Relaxed structures: P42/mnm MoO2(101) on R-3m Sr3V2O8(0001)

2 cells of MoO2(101) on 2 of Sr3V2O8(0001), with [10-1] along [1-210]; the film is strained by −0.5% and −1.6% in the plane and +1.3% along its normal. The learned potential PET-MAD placed the film on the substrate, for up to three pairs of terminations. DFT then relaxed up to 6 Å on each side of the interface, with the rest of the substrate held and the rest of the film rigid, and the same atoms of each slab alone.

The interface (20 Mo, 88 O, 18 Sr and 12 V atoms), relaxed in r2SCAN+rVV10:
138
Lattice="5.5787 0 0 0 9.6626 0 0 0 44.8" pbc="T T F"
Sr 5.482 0.011 6.638
Sr 2.693 4.842 6.638
O 2.416 0.122 6.88
O 5.205 4.954 6.88
O 4.235 2.178 7.067
O 1.445 7.01 7.067
O 1.511 2.726 7.268
O 4.301 7.558 7.268
V 2.739 1.606 7.651
V 5.528 6.438 7.651
O 2.981 4.674 8.918
O 0.191 9.505 8.918
Sr 5.414 3.414 9.056
Sr 2.624 8.245 9.056
O 2.885 1.289 9.324
O 0.095 6.12 9.324
V 5.573 0.002 10.596
V 2.783 4.833 10.596
O 5.508 1.635 11.091
O 1.397 3.992 11.128
O 2.719 6.466 11.091
O 4.187 8.823 11.128
O 4.156 4.078 11.263
O 1.367 8.909 11.263
Sr 2.789 1.61 11.736
Sr 0 6.442 11.736
Sr 0 3.221 13.156
Sr 2.789 8.052 13.156
O 1.395 0.806 13.754
O 4.183 0.806 13.754
O 2.789 3.22 13.754
O 1.394 5.637 13.754
O 4.185 5.637 13.754
O 0 8.051 13.754
V 0 0 14.339
V 2.789 4.831 14.339
O 0 3.221 15.566
O 2.789 8.052 15.566
Sr 2.789 1.61 15.802
Sr 0 6.442 15.802
O 0 0 16.038
O 2.789 4.831 16.038
V 0 3.221 17.264
V 2.789 8.052 17.264
O 2.789 0.001 17.849
O 1.395 2.415 17.849
O 4.183 2.415 17.849
O 0 4.832 17.849
O 1.394 7.247 17.849
O 4.185 7.247 17.849
Sr 0 0 18.447
Sr 2.789 4.831 18.447
Sr 2.789 1.61 19.868
Sr 0 6.442 19.868
O 5.306 1.673 20.355
O 2.485 6.477 20.367
O 4.47 4.36 20.636
O 4.339 8.616 20.553
O 1.657 3.721 20.657
O 1.578 9.165 20.707
V 0.075 3.183 21.117
V 2.807 8.011 21.098
Sr 5.417 0.253 22.502
Sr 3.003 5.075 22.523
O 2.92 7.595 22.734
O 0.012 2.775 22.756
O 3.271 0.786 23.607
O 5.176 5.587 23.616
O 2.658 3.485 24.218
O 0.214 8.316 24.175
V 5.419 6.78 24.845
V 3.015 1.946 24.867
Sr 2.479 8.502 25.004
Sr 0.414 3.677 25.105
O 1.667 1.395 25.824
O 1.19 6.249 25.8
O 4.324 2.115 25.983
O 4.145 6.966 25.986
O 2.554 4.107 27.298
O 5.343 4.427 27.348
O 5.382 9.236 27.312
O 2.58 8.941 27.37
Mo 1.259 0.618 27.755
Mo 4.039 3.095 27.802
Mo 1.29 5.459 27.781
Mo 4.089 7.917 27.823
O 0.207 2.102 28.515
O 2.98 6.448 28.55
O 0.209 6.925 28.538
O 2.978 1.624 28.555
O 4.065 4.003 29.607
O 1.29 4.551 29.588
O 4.091 8.845 29.61
O 1.285 9.395 29.587
Mo 0.194 3.093 30.345
Mo 2.978 0.639 30.352
Mo 2.981 5.467 30.356
Mo 0.198 7.93 30.355
O 4.546 1.696 30.928
O 1.756 2.036 30.935
O 4.548 6.528 30.929
O 1.76 6.867 30.934
O 5.325 4.121 31.991
O 2.533 4.443 32
O 5.327 8.957 31.997
O 2.536 9.273 31.997
Mo 4.103 0.659 32.576
Mo 1.314 3.075 32.576
Mo 4.103 5.491 32.576
Mo 1.314 7.906 32.576
O 0.179 1.619 33.342
O 2.968 2.111 33.349
O 0.179 6.45 33.342
O 2.968 6.942 33.349
O 1.352 4.047 34.354
O 4.141 4.516 34.352
O 1.352 8.878 34.354
O 4.141 9.348 34.352
Mo 0.213 0.592 35.139
Mo 3.003 3.136 35.14
Mo 0.213 5.424 35.139
Mo 3.003 7.967 35.14
O 1.761 1.731 35.717
O 4.55 1.999 35.712
O 1.761 6.562 35.717
O 4.55 6.83 35.712
O 5.423 4.396 36.844
O 5.423 9.227 36.844
O 2.635 4.166 36.851
O 2.635 8.997 36.851
Mo 1.354 0.808 37.332
Mo 4.142 2.917 37.33
Mo 1.354 5.64 37.332
Mo 4.142 7.748 37.33
O 2.914 1.761 38.094
O 0.126 1.972 38.092
O 2.914 6.592 38.094
O 0.126 6.804 38.092

The strained slab of P42/mnm MoO2(101) alone (20 Mo and 40 O atoms), relaxed in r2SCAN+rVV10:
60
Lattice="5.5787 0 0 0 9.6626 0 0 0 24" pbc="T T F"
O 2.579 4.226 6.628
O 5.369 4.37 6.627
O 2.579 9.057 6.628
O 5.369 9.201 6.627
Mo 1.209 0.591 7.178
Mo 3.999 3.173 7.178
Mo 1.209 5.422 7.178
Mo 3.999 8.004 7.178
O 3.043 1.668 7.863
O 0.255 2.097 7.862
O 3.044 6.499 7.863
O 0.254 6.928 7.862
O 4.135 4.067 8.908
O 1.345 4.529 8.909
O 4.135 8.898 8.908
O 1.345 9.361 8.909
Mo 2.992 0.67 9.693
Mo 0.203 3.094 9.693
Mo 2.992 5.501 9.693
Mo 0.203 7.925 9.693
O 4.561 1.723 10.268
O 1.772 2.041 10.269
O 4.561 6.554 10.268
O 1.772 6.873 10.269
O 5.341 4.145 11.317
O 2.552 4.45 11.317
O 5.341 8.976 11.317
O 2.552 9.281 11.317
Mo 4.113 0.674 11.907
Mo 1.324 3.09 11.908
Mo 4.113 5.506 11.907
Mo 1.324 7.922 11.908
O 0.189 1.634 12.674
O 2.978 2.126 12.681
O 0.189 6.465 12.674
O 2.978 6.957 12.681
O 1.362 4.062 13.685
O 4.151 4.532 13.683
O 1.362 8.893 13.685
O 4.151 9.363 13.683
Mo 0.223 0.608 14.47
Mo 3.013 3.151 14.472
Mo 0.223 5.439 14.47
Mo 3.013 7.982 14.472
O 1.771 1.746 15.048
O 4.56 2.014 15.043
O 1.771 6.577 15.048
O 4.56 6.846 15.043
O 2.645 4.181 16.182
O 5.433 4.411 16.175
O 2.645 9.012 16.182
O 5.433 9.243 16.175
Mo 1.364 0.824 16.663
Mo 4.152 2.932 16.661
Mo 1.364 5.655 16.663
Mo 4.152 7.763 16.661
O 2.924 1.776 17.426
O 0.136 1.988 17.423
O 2.924 6.607 17.426
O 0.136 6.819 17.423
